Relaxed surfaces of HfZr3N2 (Amm2)

Miller indices refer to the conventional cell with roughly a = 3.3 Å, b = 7.7 Å, c = 7.7 Å. A slab's termination, or an adsorbate's site, needn't be the most stable one. Unless it was free, the lattice is the bulk crystal's, which may come from another functional.

A (111) slab (5 Hf, 10 N and 15 Zr atoms), relaxed in r2SCAN with the first 10 atoms held:
30
Lattice="5.3928 0 0 -0.0472 6.3168 0 0 0 27.899" pbc="T T F"
Zr 3.809 0.35 11.973
Zr 4.284 3.506 11.974
Zr 1.106 1.631 13.118
Hf 1.585 4.791 13.117
N 0.012 3.437 13.943
N 2.693 0.245 13.963
Zr 3.809 2.063 14.781
Zr 4.284 5.219 14.782
Hf 1.632 0.187 15.925
Zr 1.106 3.344 15.926
Zr 1.01 4.326 7.744
Hf 1.618 1.195 7.772
N 2.654 3.055 8.31
N 5.344 6.244 8.29
Zr 4.376 1.837 9.11
Zr 3.659 5.001 9.109
Hf 1.609 2.993 10.368
Zr 1.032 6.14 10.358
N -0.007 1.711 11.135
N 2.667 4.837 11.156
N 2.679 1.97 16.771
N 0.031 5.164 16.752
Zr 4.35 0.698 17.548
Zr 3.786 3.859 17.542
Hf 1.721 1.846 18.773
Zr 1.016 5.01 18.789
N 0.074 0.633 19.607
N 2.681 3.734 19.598
Zr 4.362 2.514 20.158
Zr 3.757 5.671 20.152

A (013) slab (5 Hf, 10 N and 15 Zr atoms), relaxed in r2SCAN with the first 10 atoms held:
30
Lattice="3.2897 0 0 0 12.1009 0 0 0 26.2694" pbc="T T F"
N 0 12.095 11.052
Hf 0 4.122 11.335
Zr 1.645 10.621 11.56
N 1.645 8.476 12.307
Zr 1.645 6.309 12.984
Zr 0 0.706 13.204
N 0 4.822 13.455
Hf 0 8.949 13.738
Zr 1.645 3.347 13.963
N 1.645 1.203 14.71
N 1.645 10.843 8.076
Zr 1.645 8.808 8.377
Zr 0 3.068 8.544
N 0 7.373 8.552
Hf 0 11.763 8.843
Zr 1.645 5.812 9.076
N 1.645 3.657 9.864
Zr 1.645 1.554 10.73
Zr 0 7.897 10.85
Zr 1.645 11.148 15.507
Zr 0 5.413 15.654
N 0 9.641 15.857
Hf 0 1.747 16.111
Zr 1.645 8.092 16.296
N 1.645 5.952 17.188
Zr 1.645 3.742 17.952
Zr 0 9.988 18.041
N 0 2.138 18.373
Hf 0 6.482 18.436
Zr 1.645 0.701 18.523

A (031) slab (5 Hf, 10 N and 15 Zr atoms), relaxed in r2SCAN with the first 10 atoms held:
30
Lattice="3.2897 0 0 0 12.0165 0 0 0 26.3889" pbc="T T F"
N 1.645 10.832 11.148
Zr 1.645 6.702 11.405
Hf 0 0.244 11.628
N 0 2.361 12.34
Zr 0 4.51 13.063
Zr 1.645 10.074 13.288
N 1.645 6.013 13.568
Zr 1.645 1.882 13.825
Hf 0 7.442 14.049
N 0 9.559 14.76
N 0 0.083 8.029
Zr 0 2.092 8.392
N 1.645 3.56 8.607
Zr 1.645 7.746 8.588
Zr 1.645 11.196 8.856
Hf 0 5.042 9.144
N 0 7.176 9.904
Zr 0 9.281 10.775
Zr 1.645 2.939 10.9
Zr 0 11.699 15.615
Zr 1.645 5.374 15.767
N 1.645 1.2 15.984
Zr 1.645 8.995 16.205
Hf 0 2.713 16.394
N 0 4.825 17.251
Zr 0 7.01 18.066
Zr 1.645 0.817 18.162
N 1.645 8.66 18.528
Zr 1.645 4.269 18.56
Hf 0 10.044 18.61

A (120) slab (10 Hf, 20 N and 30 Zr atoms), relaxed in r2SCAN with the first 18 atoms held:
60
Lattice="6.317 0 0 2.8101 12.1376 0 0 0 27.4775" pbc="T T F"
Zr 2.801 2.642 11.475
Zr 7.364 8.711 11.475
N 6.006 4.936 12.491
N 4.253 11.005 12.491
Zr 4.692 1.22 13.507
Zr 2.938 7.289 13.507
Zr 1.539 0.779 13.739
N 2.901 2.59 13.739
Hf 4.244 4.375 13.739
Zr 6.103 6.848 13.739
N 7.465 8.659 13.739
Hf 2.49 10.444 13.739
Zr 1.087 3.93 13.97
Zr 5.651 9.999 13.97
N 6.046 0.156 14.987
N 4.293 6.224 14.987
Zr 2.979 2.508 16.003
Zr 7.542 8.577 16.003
N 3.094 2.39 7.998
Zr 6.335 4.716 8.614
N 4.604 6.044 8.614
Zr 4.605 10.707 8.628
N 2.908 12.094 8.601
Hf 1.345 1.758 8.834
Zr 3.195 4.304 8.777
Zr 7.801 10.346 8.842
Zr 4.601 1.293 8.906
Hf 5.877 7.814 8.903
Zr 2.812 7.433 9.009
N 1.415 3.643 9.978
N 5.98 9.706 10.004
Zr 4.665 5.987 11.036
Zr 2.906 12.026 11.017
N 4.599 1.315 11.172
Hf 5.948 3.068 11.216
Zr 1.504 5.559 11.223
N 2.846 7.372 11.232
Hf 4.208 9.13 11.245
Zr 6.063 11.636 11.196
Zr 4.379 8.155 16.234
N 5.761 9.943 16.247
Zr 6.15 2.081 16.268
N 1.201 3.862 16.301
Hf 2.525 5.649 16.271
Hf 7.084 11.726 16.25
Zr 3.918 11.293 16.44
Zr 5.678 5.251 16.461
N 4.338 1.468 17.499
N 2.575 7.537 17.475
Zr 5.777 9.868 18.473
Zr 1.191 3.861 18.568
Hf 7.103 6.925 18.6
Zr 2.697 9.471 18.605
Hf 2.589 0.837 18.655
Zr 4.423 3.394 18.688
Zr 3.966 6.563 18.847
Zr 5.757 0.421 18.867
N 5.722 5.232 18.88
N 4.012 11.295 18.86
N 2.641 2.693 19.484

A (102) slab (10 Hf, 20 N and 30 Zr atoms), relaxed in r2SCAN with the first 18 atoms held:
60
Lattice="6.317 0 0 -2.9713 12.183 0 0 0 27.431" pbc="T T F"
Zr 0.361 0.276 11.47
Zr 2.034 6.367 11.47
N 3.437 2.62 12.472
N -1.207 8.712 12.472
Hf 0.175 4.95 13.496
Hf 1.848 11.041 13.496
Zr 5.227 2.024 13.728
Zr 3.336 4.505 13.728
Zr 0.583 8.116 13.728
Zr -1.308 10.596 13.728
N 0.265 0.202 13.752
N 1.938 6.293 13.752
Zr 2.075 1.582 13.957
Zr 3.747 7.673 13.957
N 5.15 3.926 14.959
N 0.506 10.018 14.959
Hf 0.216 0.164 15.982
Hf 1.888 6.256 15.982
N 0.015 0.027 7.985
N 4.826 3.626 8.624
N 0.109 9.717 8.627
Zr -0.049 1.935 8.748
Hf 3.125 2.339 8.669
Hf -1.565 8.364 8.677
Zr 1.555 7.999 8.846
Zr -1.172 11.55 8.784
Zr 3.5 5.432 8.878
Zr 1.916 11.087 8.93
Zr 0.265 5.081 9.027
N 1.713 1.291 9.955
N 3.381 7.373 9.984
Hf 4.769 3.628 11.035
Hf 0.128 9.693 11.019
Zr 3.515 0.69 11.225
Zr 1.619 3.197 11.226
Zr 3.289 9.299 11.205
N 1.91 11.09 11.199
N 0.242 4.991 11.255
Zr -1.141 6.78 11.253
Zr -1.254 5.837 16.208
N 3.642 7.602 16.239
Zr 2.303 9.429 16.23
Zr 0.408 11.921 16.242
N 1.963 1.491 16.304
Zr 0.629 3.325 16.257
Zr 3.799 2.931 16.438
Zr -0.841 8.992 16.416
N 0.56 5.26 17.45
N 2.233 11.347 17.48
Hf 3.651 7.558 18.413
Hf 2.012 1.534 18.509
Zr 2.369 4.622 18.613
Zr 0.418 7.182 18.578
Zr 5.095 1.065 18.676
Zr -2.336 10.691 18.697
Zr -0.825 4.256 18.808
N -0.956 8.947 18.842
Zr 0.81 10.275 18.826
N 3.764 2.864 18.866
N 0.584 0.427 19.461

A (113) slab (6 Hf, 12 N and 18 Zr atoms), relaxed in r2SCAN with the first 12 atoms held:
36
Lattice="6.317 0 0 -2.931 7.8042 0 0 0 25.8532" pbc="T T F"
Zr 3.474 5.613 11.381
Zr 0.321 5.266 11.739
N 0.01 0.004 11.942
N 4.828 3.893 11.984
Hf 3.066 2.538 12.17
Zr -0.09 2.19 12.531
Zr -1.13 7.643 13.322
Zr 2.034 7.297 13.679
N 1.724 2.034 13.882
N 0.225 5.924 13.925
Hf -1.538 4.568 14.11
Zr 1.623 4.22 14.472
Zr 0.164 1.75 7.575
Zr 3.18 1.072 7.965
N -1.52 7.615 8.043
N 0.061 3.715 8.211
Hf 2.999 6.492 8.409
Zr -0.189 5.872 8.674
Zr 1.781 3.575 9.474
Zr 4.927 3.224 9.797
N 3.134 1.845 10.024
N 1.65 5.781 9.958
Hf 1.314 0.509 10.264
Zr 4.477 0.145 10.626
Zr 3.549 1.889 15.225
Zr 0.413 1.518 15.594
N 4.849 0.167 15.888
N 3.467 4.06 15.863
Hf 0.163 6.612 16.039
Zr 3.321 6.254 16.377
Zr -1.03 3.958 17.18
Zr 2.118 3.343 17.476
N -1.251 6.12 17.624
Hf 4.843 0.962 17.877
N 0.255 2.186 17.854
Zr 1.553 0.262 18.291

A (133) slab (7 Hf, 14 N and 21 Zr atoms), relaxed in r2SCAN with the first 18 atoms held:
42
Lattice="5.3928 0 0 -0.0472 11.2462 0 0 0 24.8162" pbc="T T F"
Zr 4.284 1.969 10.657
Zr 3.762 7.593 10.655
N 0.012 0.006 10.82
N 2.646 5.61 10.854
Hf 1.585 3.653 11.005
Zr 1.059 9.276 11.007
Zr 4.284 4.856 12.234
Zr 3.762 10.48 12.232
N 0.012 2.893 12.397
N 2.646 8.497 12.432
Zr 1.106 0.916 12.584
Hf 1.585 6.54 12.583
Zr 3.809 2.121 13.81
Zr 4.284 7.743 13.812
N 2.693 0.137 14.009
N 0.012 5.78 13.974
Zr 1.106 3.803 14.161
Hf 1.585 9.427 14.16
Zr 3.764 1.713 7.63
Zr 4.27 7.346 7.598
Zr 1.026 3.78 7.837
N 5.318 5.556 7.835
Hf 1.546 9.422 7.864
N 2.627 11.171 7.854
Zr 3.753 4.661 9.12
N -0.004 8.355 9.138
Zr 4.228 10.292 9.134
N 2.616 2.716 9.172
Hf 1.495 0.832 9.417
Zr 1.149 6.442 9.402
Zr 3.908 4.945 15.419
Zr 4.177 10.564 15.434
Hf 1.628 1.108 15.685
N 2.727 3.031 15.697
Zr 1.11 6.74 15.689
N -0.021 8.678 15.664
N 0.092 0.23 16.959
Zr 4.365 1.986 17.005
N 2.663 5.809 16.988
Zr 3.779 7.591 16.993
Hf 1.599 4.047 17.16
Zr 1.108 9.691 17.196

A (131) slab (6 Hf, 12 N and 18 Zr atoms), relaxed in r2SCAN with the first 12 atoms held:
36
Lattice="6.317 0 0 2.8504 7.7687 0 0 0 25.9025" pbc="T T F"
Hf 4.244 5.747 11.399
Zr 7.404 5.4 11.761
N 1.443 0.13 11.987
N 2.901 4.056 11.972
Zr 4.692 2.684 12.193
Zr 1.539 2.341 12.554
Hf 5.997 0 13.348
Zr 5.691 7.421 13.711
N 6.046 2.151 13.936
N 7.505 6.078 13.922
Zr 2.979 4.706 14.143
Zr 6.143 4.362 14.504
Hf 1.222 1.92 7.609
N 0.023 0.013 8.014
Zr 4.55 1.227 7.955
N 7.612 3.863 8.221
Zr 4.702 6.61 8.378
Zr 7.885 6.013 8.688
Hf 5.936 3.722 9.507
Zr 2.801 3.374 9.812
N 4.594 2.013 10.005
N 6.044 5.886 9.995
Zr 6.446 0.661 10.274
Zr 3.285 0.301 10.637
Hf 4.242 2.04 15.261
Zr 1.074 1.658 15.636
N 2.957 0.354 15.892
N 4.304 4.175 15.921
Zr 7.586 6.746 16.094
Zr 4.448 6.386 16.411
Hf 2.503 4.079 17.179
Zr 5.667 3.467 17.542
N 2.73 6.166 17.684
Zr 2.984 1.125 17.947
N 1.204 2.361 17.867
Zr 6.303 0.379 18.338

A (122) slab (5 Hf, 10 N and 15 Zr atoms), relaxed in r2SCAN with the first 12 atoms held:
30
Lattice="5.3928 0 0 -0.0472 8.507 0 0 0 24.7692" pbc="T T F"
Hf 1.585 1.013 10.627
N 2.646 2.964 10.841
Zr 3.762 4.95 11.013
Zr 1.059 6.538 11.671
N 0.012 0.008 11.854
Zr 4.284 1.967 12.058
Hf 1.585 3.558 12.712
N 2.646 5.508 12.927
Zr 3.762 7.494 13.099
Zr 1.106 0.575 13.756
N 0.012 2.552 13.939
Zr 4.284 4.512 14.143
Zr 1.077 1.584 7.65
N 5.269 3.324 7.838
Zr 4.321 5.224 7.923
N 2.62 0.427 8.692
Hf 1.592 7.061 8.674
Zr 3.741 2.344 9.013
Zr 1.135 3.973 9.565
N -0.024 5.942 9.677
Zr 4.278 7.942 9.878
Hf 1.615 6.092 14.894
N 2.656 8.072 15.101
Zr 3.892 1.54 15.205
Zr 1.096 3.184 15.756
N -0.025 5.081 16.085
Zr 4.329 6.961 16.144
Hf 1.654 0.304 16.787
N 2.617 2.159 16.934
Zr 3.836 3.891 17.128

A (120) slab (10 Hf, 20 N and 30 Zr atoms), relaxed in r2SCAN:
60
Lattice="7.5932 0 0 0 10.0976 0 0 0 27.4775" pbc="T T F"
N 3.747 9.052 8.012
Zr 3.795 2.806 8.619
N 3.829 4.944 8.593
Zr 7.579 7.807 8.648
N 0.021 10.047 8.618
Zr 5.369 10.077 8.813
Zr 1.578 5.036 8.854
Hf 6.004 5.05 8.889
Zr 3.799 7.193 8.934
Hf 2.213 10.096 8.853
Zr 0.005 2.216 9.008
N 3.771 1.047 9.992
N 7.565 6.107 10.011
Zr 3.791 4.917 11.02
Zr 7.587 9.946 11.039
N 0.018 2.144 11.224
Hf 2.24 2.132 11.228
Zr 5.352 2.13 11.226
Zr 1.562 7.187 11.221
N 3.81 7.224 11.2
Hf 6.025 7.185 11.229
Zr 7.591 4.396 11.472
Zr 3.797 9.459 11.537
N 3.759 3.207 12.497
N 7.556 8.26 12.517
Zr 7.591 2.019 13.512
Zr 3.795 7.075 13.515
N 0.018 4.272 13.747
Hf 2.255 4.29 13.728
Zr 5.344 4.288 13.727
Hf 6.052 9.333 13.75
N 3.815 9.351 13.731
Zr 1.547 9.335 13.751
Zr 3.794 1.506 13.966
Zr 7.591 6.547 13.963
N 7.556 0.318 14.981
N 3.76 5.363 14.96
Zr 0 4.164 15.94
Zr 3.794 9.227 16.006
Hf 6.036 1.393 16.249
Hf 2.228 6.438 16.248
Zr 1.555 1.395 16.251
N 3.814 1.381 16.254
N 0.014 6.398 16.277
Zr 5.359 6.436 16.256
Zr 3.791 3.676 16.439
Zr 7.588 8.706 16.458
N 7.567 2.478 17.486
N 3.768 7.516 17.467
Zr 3.801 1.309 18.469
Zr 0.003 6.43 18.544
Hf 6.01 3.526 18.625
Hf 2.207 8.573 18.588
Zr 5.375 8.586 18.624
Zr 1.572 3.546 18.664
Zr 3.782 5.816 18.83
Zr 7.591 0.719 18.858
N 3.818 3.576 18.86
N 0.033 8.678 18.884
N 7.544 4.571 19.466

A (120) slab (5 Hf, 10 N and 15 Zr atoms), relaxed in r2SCAN with the first 12 atoms held:
30
Lattice="6.317 0 0 1.7534 6.0688 0 0 0 26.4612" pbc="T T F"
Zr 0.09 0.066 11.012
Hf 3.251 0.511 11.243
Zr 1.392 2.983 11.243
N 6.347 4.794 11.243
Zr 4.556 3.424 11.475
N 1.489 1.071 12.491
Zr 6.448 4.846 13.507
Zr 5.996 1.695 13.739
N 4.634 3.506 13.739
Hf 3.291 5.291 13.739
Zr 2.843 2.136 13.97
N 7.846 5.852 14.987
N 4.881 3.604 7.964
N 0.051 0.069 8.622
Zr 1.801 1.353 8.624
Hf 4.973 1.773 8.846
Zr 3.113 4.294 8.805
Zr 6.314 4.746 8.925
N 3.205 2.384 9.99
Zr 4.743 3.562 16.016
N 2.938 2.227 16.244
Zr 4.274 0.406 16.252
Hf 1.583 3.992 16.25
Zr 1.116 0.835 16.45
N 6.13 4.574 17.476
Zr 2.974 2.239 18.464
Hf 6.234 2.692 18.606
Zr 4.31 5.23 18.633
N 1.151 0.913 18.867
Zr 7.486 5.617 18.859

A (013) slab (10 Hf, 20 N and 30 Zr atoms), relaxed in r2SCAN with the first 22 atoms held:
60
Lattice="6.5793 0 0 0 12.1009 0 0 0 27.0163" pbc="T T F"
Hf 0 4.122 11.335
Hf 3.29 4.122 11.335
Zr 1.645 10.621 11.56
Zr 4.935 10.621 11.56
N 1.645 8.476 12.307
N 4.935 8.476 12.307
Zr 1.645 6.309 12.984
Zr 4.935 6.309 12.984
Zr 0 0.706 13.204
Zr 3.29 0.706 13.204
N 0 4.822 13.455
N 3.29 4.822 13.455
Hf 0 8.949 13.738
Hf 3.29 8.949 13.738
Zr 1.645 3.347 13.963
Zr 4.935 3.347 13.963
N 1.645 1.203 14.71
N 4.935 1.203 14.71
Zr 1.645 11.137 15.387
Zr 4.935 11.137 15.387
Zr 0 5.533 15.607
Zr 3.29 5.533 15.607
N 4.935 10.863 8.051
Zr 1.645 8.823 8.411
Zr 4.935 8.84 8.362
Zr 0.002 3.083 8.531
Zr 3.287 3.083 8.531
N 0.03 7.406 8.555
N 3.26 7.406 8.555
Hf 3.305 11.736 8.893
Hf 6.564 11.736 8.893
Zr 1.645 5.826 9.077
Zr 4.935 5.833 9.083
N 1.645 3.651 9.861
N 4.935 3.665 9.856
Zr 1.645 1.523 10.69
Zr 4.935 1.538 10.684
Zr 3.294 7.907 10.845
Zr 6.575 7.907 10.845
N 3.292 12.08 11.049
N 6.577 12.08 11.049
N 3.291 9.671 15.857
N 6.578 9.671 15.857
Hf 0.004 1.746 16.108
Hf 3.286 1.746 16.108
Zr 1.645 8.137 16.272
Zr 4.935 8.147 16.257
N 1.645 6.025 17.157
N 4.935 6.036 17.154
Zr 1.645 3.823 17.874
Zr 4.935 3.831 17.886
Zr 0.024 10.003 18.084
Zr 3.265 10.003 18.084
N 3.321 2.25 18.37
N 6.548 2.25 18.37
Hf 3.291 6.574 18.408
Hf 6.578 6.574 18.408
Zr 4.935 0.831 18.523
Zr 1.645 0.819 18.58
N 1.645 10.916 18.94
